Relaxed point defects in YBi3O6 (R-3)

Each is one defect in a periodic cell, named by the atoms that it adds and removes. Nearby atoms may have rearranged, and its site needn't be the most stable one. Unless it was free, the lattice is the bulk crystal's, which may come from another functional.

Bi in place of one Y atom (Bi19O36Y5, charge +1, atomic moments summing to 0.9 μB), relaxed in r2SCAN:
60
Lattice="5.189 -8.9877 0 -5.189 -8.9877 0 0 0 -11.1238" pbc="T T T"
O -1.342 -13.371 -10.447
O 1.878 -12.461 -10.447
O -0.522 -10.125 -10.448
O 3.469 -8.816 -9.658
Bi 0.825 -8.319 -9.719
O -4.173 -7.553 -9.703
Bi -2.426 -5.55 -9.722
Bi 1.599 -4.118 -9.721
O 0.713 -1.564 -9.634
Y 0.003 -11.984 -9.267
O -1.01 -7.392 -8.896
O 1.729 -6.168 -8.892
O -0.697 -4.414 -8.906
Bi -0.852 -15.602 -8.815
Bi 3.573 -10.915 -8.806
Bi -2.704 -9.435 -8.797
O 0.506 -13.845 -8.087
O -1.879 -11.5 -8.093
O 1.36 -10.599 -8.099
Y 0 -5.99 -7.41
O -0.563 -16.126 -6.752
O 3.884 -10.432 -6.741
O -3.286 -9.413 -6.734
Bi 0.825 -14.314 -5.999
Bi -2.427 -11.545 -6.001
Bi 1.595 -10.107 -6.003
O 0.672 -7.566 -5.912
O -1.716 -5.804 -5.934
O 1.032 -4.602 -5.943
Y 0 -0.002 -5.562
O -1.031 -13.376 -5.182
O 1.716 -12.176 -5.194
O -0.671 -10.415 -5.214
Bi -1.594 -7.87 -5.121
Bi 2.426 -6.437 -5.122
Bi -0.823 -3.665 -5.123
O 3.286 -8.566 -4.389
O -3.882 -7.552 -4.381
O 0.559 -1.854 -4.371
Y 0.003 -11.988 -3.713
O -1.359 -7.381 -3.025
O 1.879 -6.482 -3.03
O -0.505 -4.134 -3.034
Bi 2.704 -8.543 -2.326
Bi -3.572 -7.065 -2.317
Bi 0.852 -2.379 -2.308
O 0.699 -13.565 -2.217
O -1.724 -11.809 -2.229
O 1.012 -10.583 -2.231
Y -0.002 -5.996 -1.857
O -0.71 -16.416 -1.49
O -3.467 -9.162 -1.463
Bi -1.596 -13.86 -1.403
Bi 2.428 -12.431 -1.4
O 4.176 -10.429 -1.417
Bi -0.824 -9.661 -1.404
O 0.526 -7.853 -0.675
O -1.875 -5.517 -0.675
O 1.343 -4.607 -0.678
Bi 0.001 -0.002 0.001

One interstitial Pb atom (Bi18O36PbY6, charge +2), loosely relaxed in r2SCAN:
61
Lattice="5.189 -8.9877 0 -5.189 -8.9877 0 0 0 -11.1238" pbc="T T T"
O -0.557 -10.092 -10.461
O -1.332 -13.539 -10.439
O 1.857 -12.348 -10.387
O 3.023 -9.025 -10.318
Bi 1.756 -4.254 -9.854
Bi 0.803 -8.33 -9.779
O -4.155 -7.602 -9.651
Bi -2.423 -5.504 -9.638
O 0.627 -1.442 -9.611
Y -0.138 -11.97 -9.284
Bi 3.111 -10.854 -9.179
Bi -2.69 -9.165 -8.868
O 1.71 -6.168 -8.899
Bi -0.739 -15.558 -8.789
O -1.186 -7.329 -8.73
O -0.789 -4.397 -8.704
O 0.471 -13.883 -8.153
O 1.232 -10.524 -8.178
O -1.909 -11.623 -7.982
Pb 0.461 -2.379 -7.573
Y 0.042 -6 -7.377
O 3.83 -10.038 -6.96
O -3.453 -9.372 -6.865
O -0.433 -16.02 -6.7
Bi 0.885 -14.411 -5.959
Bi 1.772 -9.984 -5.989
O 1.233 -4.73 -5.891
Bi -2.222 -11.638 -5.829
O 0.672 -7.614 -5.833
O -1.606 -5.765 -5.762
Y 0.004 -17.863 -5.434
O -0.894 -13.376 -5.103
O 1.971 -12.062 -5.066
O -0.583 -10.333 -5.064
Bi -1.376 -8.03 -5.101
Bi 2.473 -6.314 -5.091
Bi -1.055 -3.804 -5.015
O 3.192 -8.904 -4.364
O 0.908 -1.639 -4.372
O 1.023 -16.196 -4.333
Y 0.194 -11.953 -3.63
O -1.059 -7.649 -3.072
O 1.984 -6.115 -3.051
O -0.892 -4.266 -2.993
Bi 1.061 -2.194 -2.361
O 0.972 -13.613 -2.318
O -1.677 -11.856 -2.34
O 1.131 -10.458 -2.272
Bi 2.72 -8.815 -2.277
Bi -3.687 -6.933 -2.285
Y 0.016 -6.039 -1.929
O 4.213 -10.311 -1.651
Bi -1.639 -14.006 -1.566
O -0.498 -16.291 -1.494
Bi -0.858 -9.596 -1.463
O -3.464 -9.279 -1.483
Bi 2.649 -12.483 -1.398
O 0.423 -7.856 -0.69
O 1.484 -4.832 -0.738
O -1.703 -5.404 -0.554
Y 5.161 -8.98 -0.047

Pb in place of one Y atom (Bi18O36PbY5, charge +1), relaxed in r2SCAN:
60
Lattice="5.189 -8.9877 0 -5.189 -8.9877 0 0 0 -11.1238" pbc="T T T"
Pb -5.187 -8.989 -11.123
O -0.519 -10.131 -10.451
O -1.342 -13.366 -10.449
O 1.876 -12.461 -10.445
O 3.515 -8.809 -9.697
Bi 0.822 -8.313 -9.725
O -4.186 -7.609 -9.732
Bi -2.42 -5.548 -9.726
Bi 1.597 -4.122 -9.723
O 0.691 -1.542 -9.696
Y 0.001 -11.985 -9.261
O -1.011 -7.392 -8.9
O 1.727 -6.174 -8.899
O -0.696 -4.418 -8.912
Bi -0.846 -15.632 -8.837
Bi 3.584 -10.898 -8.829
Bi -2.727 -9.427 -8.822
O 0.517 -13.85 -8.09
O -1.886 -11.507 -8.097
O 1.36 -10.59 -8.102
Y 0.002 -5.993 -7.403
O -0.559 -16.136 -6.77
O 3.88 -10.414 -6.759
O -3.303 -9.416 -6.758
Bi 0.823 -14.309 -6.008
Bi -2.426 -11.542 -6.012
Bi 1.598 -10.108 -6.012
O 0.673 -7.568 -5.908
O -1.711 -5.799 -5.925
O 1.033 -4.608 -5.934
Y -0.001 -0.002 -5.563
O -1.033 -13.369 -5.189
O 1.71 -12.181 -5.205
O -0.674 -10.412 -5.215
Bi -1.595 -7.869 -5.113
Bi 2.425 -6.439 -5.111
Bi -0.823 -3.672 -5.115
O 3.302 -8.563 -4.365
O -3.881 -7.572 -4.364
O 0.551 -1.844 -4.354
Y 0.002 -11.985 -3.72
O -1.358 -7.388 -3.023
O 1.886 -6.474 -3.026
O -0.518 -4.128 -3.03
Bi 2.726 -8.552 -2.298
Bi -3.582 -7.081 -2.297
Bi 0.843 -2.353 -2.289
O 0.699 -13.559 -2.209
O -1.718 -11.804 -2.218
O 1.015 -10.584 -2.228
Y 0 -5.995 -1.862
O -0.686 -16.44 -1.429
Bi -1.594 -13.856 -1.398
Bi 2.422 -12.432 -1.395
O 4.192 -10.371 -1.39
Bi -0.822 -9.668 -1.402
O -3.508 -9.168 -1.424
O 0.519 -7.847 -0.673
O -1.874 -5.518 -0.675
O 1.344 -4.611 -0.675
